Relaxed structures from a DFT study of an ordered monolayer of the alkene C14H12 (Si-H* + R-CH=CH2 → Si-CH2CH2R*, R = biphenyl-4-yl) on Si(100)-(2×1), with one H on each dimer atom; 3.38 molecules per nm², 2 per cell

They can include metastable forms, forms that only their symmetry keeps from distorting, and reference structures, such as a clean host or a free molecule. Many lattices were held, and may come from another functional. Learned potentials proposed many of the starting structures, and made any amorphous part.

A free molecule (14 C and 12 H atoms), relaxed in rev-vdW-DF2:
26
pbc="F F F"
C -0.599 0.168 -5.003
C 0.368 -0.054 -4.099
C 0.242 -0.032 -2.64
C 1.354 -0.369 -1.849
C 1.285 -0.368 -0.46
C 0.096 -0.025 0.204
C -1.018 0.317 -0.586
C -0.947 0.317 -1.973
C 0.016 -0.018 1.679
C 1.106 0.405 2.46
C 1.029 0.413 3.852
C -0.139 -0.004 4.495
C -1.229 -0.427 3.732
C -1.153 -0.433 2.341
H -1.628 0.396 -4.719
H -0.386 0.125 -6.071
H 1.375 -0.284 -4.467
H 2.288 -0.651 -2.342
H 2.161 -0.663 0.123
H -1.947 0.619 -0.098
H -1.828 0.608 -2.548
H 2.014 0.759 1.967
H 1.884 0.756 4.439
H -0.198 0.002 5.585
H -2.143 -0.764 4.225
H -2.002 -0.792 1.754

A slab (28 C, 36 H and 28 Si atoms), relaxed in rev-vdW-DF2 with the first 16 atoms held:
92
Lattice="5.4358 -5.4358 0 5.4358 5.4358 0 0 0 42" pbc="T T F"
H 3.521 -1.914 1
H 4.632 -0.804 1
H 0.806 0.806 1.005
H 6.239 0.804 1
H 1.912 1.912 1.005
H 7.35 1.914 1
H 3.524 3.523 1.005
H 4.63 4.63 1.005
Si 2.718 -2.718 1.928
Si 0 0 1.928
Si 5.436 0 1.928
Si 2.718 2.718 1.928
Si 4.077 -4.077 3.287
Si 1.359 -1.359 3.287
Si 6.795 -1.359 3.287
Si 4.077 1.359 3.287
Si 5.408 -2.695 4.66
Si 2.744 -0.025 4.656
Si 8.133 0.027 4.663
Si 5.458 2.692 4.659
Si 1.361 1.358 5.939
Si 4.084 4.079 5.949
Si 4.071 -1.361 6.117
Si 6.793 1.363 6.117
Si 8.14 -2.705 7.267
Si 0.03 -0.015 7.278
Si 5.428 0.003 7.523
Si 8.15 2.719 7.539
Si 6.855 -1.438 8.785
Si 1.302 -1.269 8.828
Si 9.588 1.248 8.75
Si 3.981 1.444 8.756
Si 5.921 -3.242 10.004
Si 8.623 -0.492 10.038
Si 4.909 3.218 10.008
Si 2.238 0.536 10.07
H 7.491 1.253 11.231
H 5.504 -2.868 11.407
H 5.315 2.734 11.377
C 8.023 0.37 11.637
H 3.648 -0.632 11.694
C 2.865 0.138 11.829
H 6.277 -0.846 12.095
H 8.912 0.772 12.153
H 3.379 1.029 12.236
H 1.052 -0.975 12.282
H 3.302 -2.589 12.592
C 7.093 -0.328 12.633
H 9.754 -1.116 12.81
C 1.794 -0.357 12.824
H 1.244 0.508 13.237
H 6.585 0.454 13.234
C 3.117 -2.338 13.64
C 9.118 -1.575 13.567
C 7.749 -1.292 13.595
C 2.365 -1.195 13.946
H 4.255 -4.015 14.361
H 5.357 2.88 14.492
C 4.274 3.029 14.52
C 3.649 -3.147 14.638
C 6.982 -1.891 14.608
H 5.906 -1.694 14.657
C 2.153 -0.898 15.297
H 5.792 0.946 15.393
C 7.568 -2.71 15.569
H 1.548 -0.029 15.57
C 3.516 2.46 15.556
C 3.466 -2.833 15.997
H 9.41 -0.085 15.954
H 6.934 -3.144 16.349
C 2.696 -1.698 16.304
C 5.377 0.994 16.404
C 4.175 1.69 16.633
C 9.768 0.407 16.862
C 4.108 -3.652 17.049
H 6.983 -0.174 17.242
H 2.507 -1.436 17.349
C 6.05 0.356 17.445
H 5.158 4.019 17.663
C 10.43 -0.349 17.83
C 3.653 1.694 17.939
C 4.554 -3.064 18.245
H 2.729 2.239 18.152
H 4.418 -1.992 18.399
C 5.533 0.397 18.743
C 5.44 -5.185 19.01
C 4.325 1.058 18.982
C 5.212 -3.821 19.214
H 6.07 -0.089 19.561
H 0.524 -0.344 19.765
H 3.911 1.097 19.993
H 5.559 -3.339 20.132

A slab (28 C, 36 H and 28 Si atoms), relaxed in rev-vdW-DF2 with the first 16 atoms held:
92
Lattice="8.1537 -2.7179 0 5.4358 5.4358 0 0 0 42" pbc="T T F"
H 4.632 -0.804 1
H 0.806 0.806 1.005
H 6.239 0.804 1
H 1.912 1.912 1.005
H 7.35 1.914 1
H 3.523 3.524 1.005
H 8.957 3.522 1
H 4.63 4.63 1.005
Si 0 0 1.928
Si 5.436 0 1.928
Si 2.718 2.718 1.928
Si 8.154 2.718 1.928
Si 6.795 -1.359 3.287
Si 4.077 1.359 3.287
Si 9.513 1.359 3.287
Si 6.795 4.077 3.287
Si 2.74 -0.023 4.652
Si 8.133 0.024 4.653
Si 5.462 2.692 4.652
Si 10.842 2.745 4.651
Si 1.366 1.363 5.937
Si 12.228 1.36 5.923
Si 4.075 -1.352 6.105
Si 6.794 1.353 6.103
Si 8.134 -2.703 7.24
Si 2.743 2.708 7.262
Si 5.435 0.002 7.525
Si 8.153 2.715 7.501
Si 9.62 1.291 8.733
Si 6.679 4.147 8.712
Si 6.86 -1.447 8.773
Si 4.024 1.449 8.799
Si 2.192 0.485 9.939
Si 8.667 -0.493 9.956
Si 11.361 2.218 10.043
Si 4.959 3.236 10.061
H 9.795 3.576 11.247
H 2.527 0.053 11.342
H 6.78 2.253 11.328
H 8.309 -0.098 11.37
C 10.499 2.812 11.636
C 5.846 2.734 11.686
H 9.874 1.978 12.006
H 4.62 0.98 12.117
H 6.163 3.66 12.203
H 6.564 -1.254 12.396
H 2.372 1.837 12.604
C 5.138 1.783 12.67
C 11.324 3.393 12.783
H 8.575 3.839 12.915
H 11.985 2.612 13.203
H 5.911 1.279 13.28
C 2.788 2.389 13.451
C 4.176 2.459 13.612
C 9.112 4.168 13.808
C 5.06 -1.447 13.905
H 8.997 0.119 14.225
C 10.072 0.243 14.38
H 1.879 -0.506 14.666
C 4.659 3.155 14.729
C 2.949 -0.655 14.826
H 5.741 3.221 14.89
C 5.678 -1.011 15.087
H 6.759 -1.146 15.211
H 7.846 1.396 15.288
C 10.549 0.925 15.514
C 3.794 3.736 15.653
C 3.556 -0.221 16.014
C 4.947 -0.426 16.118
H 0.828 0.059 16.179
C 8.255 1.666 16.264
C 9.629 1.502 16.525
H 12.377 1.549 16.506
H 5.482 -0.133 17.023
C 1.357 0.46 17.046
H 6.332 2.319 16.983
C 2.763 0.4 17.105
C 7.392 2.199 17.221
C 10.095 1.903 17.791
H 7.666 -1.66 17.989
C 8.757 -1.699 18.077
H 11.145 1.762 18.056
C 3.378 0.942 18.25
H 4.466 0.938 18.342
C 7.879 2.604 18.466
C 9.239 2.452 18.743
C 9.386 -1.184 19.211
H 7.208 3.049 19.204
C 2.626 1.493 19.287
H 9.637 2.76 19.713
H 8.799 -0.737 20.016
H 3.138 1.906 20.16

A slab (28 C, 36 H and 28 Si atoms), relaxed in rev-vdW-DF2 with the first 16 atoms held:
92
Lattice="5.4358 -5.4358 0 5.4358 5.4358 0 0 0 42" pbc="T T F"
H 3.521 -1.914 1
H 4.632 -0.804 1
H 0.806 0.806 1.005
H 6.239 0.804 1
H 1.912 1.912 1.005
H 7.35 1.914 1
H 3.524 3.523 1.005
H 4.63 4.63 1.005
Si 2.718 -2.718 1.928
Si 0 0 1.928
Si 5.436 0 1.928
Si 2.718 2.718 1.928
Si 4.077 -4.077 3.287
Si 1.359 -1.359 3.287
Si 6.795 -1.359 3.287
Si 4.077 1.359 3.287
Si 5.413 -2.693 4.665
Si 2.739 -0.025 4.654
Si 8.127 0.024 4.661
Si 5.461 2.698 4.659
Si 1.363 1.354 5.948
Si 4.079 4.08 5.948
Si 4.068 -1.353 6.112
Si 6.792 1.362 6.115
Si 5.428 -5.425 7.283
Si 2.738 2.7 7.275
Si 2.712 -2.711 7.53
Si 5.424 0.008 7.525
Si 6.863 -1.449 8.735
Si 4.161 -4.128 8.795
Si 4.008 1.439 8.823
Si 6.694 4.149 8.784
Si 5.947 -3.187 10.048
Si 8.632 -0.503 9.967
Si 2.188 0.498 10.017
Si 4.927 3.238 10.077
H 8.17 -0.107 11.349
H 2.551 0.046 11.41
H 4.68 -1.789 11.632
C 5.502 -2.516 11.781
C 5.339 2.898 11.916
H 6.238 2.26 11.988
H 3.217 2.403 12.129
H 6.361 -1.932 12.162
H 4.287 -4.206 12.394
H 5.612 3.875 12.356
C 4.157 2.265 12.701
C 5.083 -3.571 12.822
H 4.304 1.174 12.77
H 5.938 -4.236 13.045
H 2.658 -2.416 13.252
H 8.723 -0.677 13.313
C 4.584 -2.931 14.092
C 3.3 -2.367 14.139
C 3.927 2.841 14.079
C 8.89 -1.279 14.211
H 6.394 -3.268 15.23
C 5.386 -2.838 15.236
H 4.481 1.061 15.179
C 4.112 2.09 15.247
C 2.825 -1.742 15.289
H 1.822 -1.304 15.283
C 8.587 -0.738 15.455
H 8.18 0.276 15.512
C 4.913 -2.217 16.392
C 3.622 -1.661 16.448
C 3.81 2.63 16.5
C 8.747 -1.497 16.629
H 5.553 -2.196 17.279
H 6.458 3.953 17.282
H 8.877 1.108 17.437
H 3.969 2.019 17.393
C 3.109 -1.042 17.693
C 8.363 -0.936 17.944
C 1.731 -1.027 17.979
C 8.464 0.444 18.2
H 5.063 -0.448 18.436
C 3.988 -0.477 18.637
H 7.748 -2.839 18.786
C 7.859 -1.766 18.963
C 1.248 -0.475 19.166
C 8.072 0.978 19.428
H 5.609 4.955 19.366
H 8.162 2.054 19.601
C 3.507 0.067 19.828
C 2.136 0.069 20.099
C 7.47 -1.232 20.192
C 7.573 0.141 20.431
H 4.211 0.503 20.541
H 7.069 -1.895 20.964
H 1.76 0.494 21.033
H 7.266 0.559 21.392
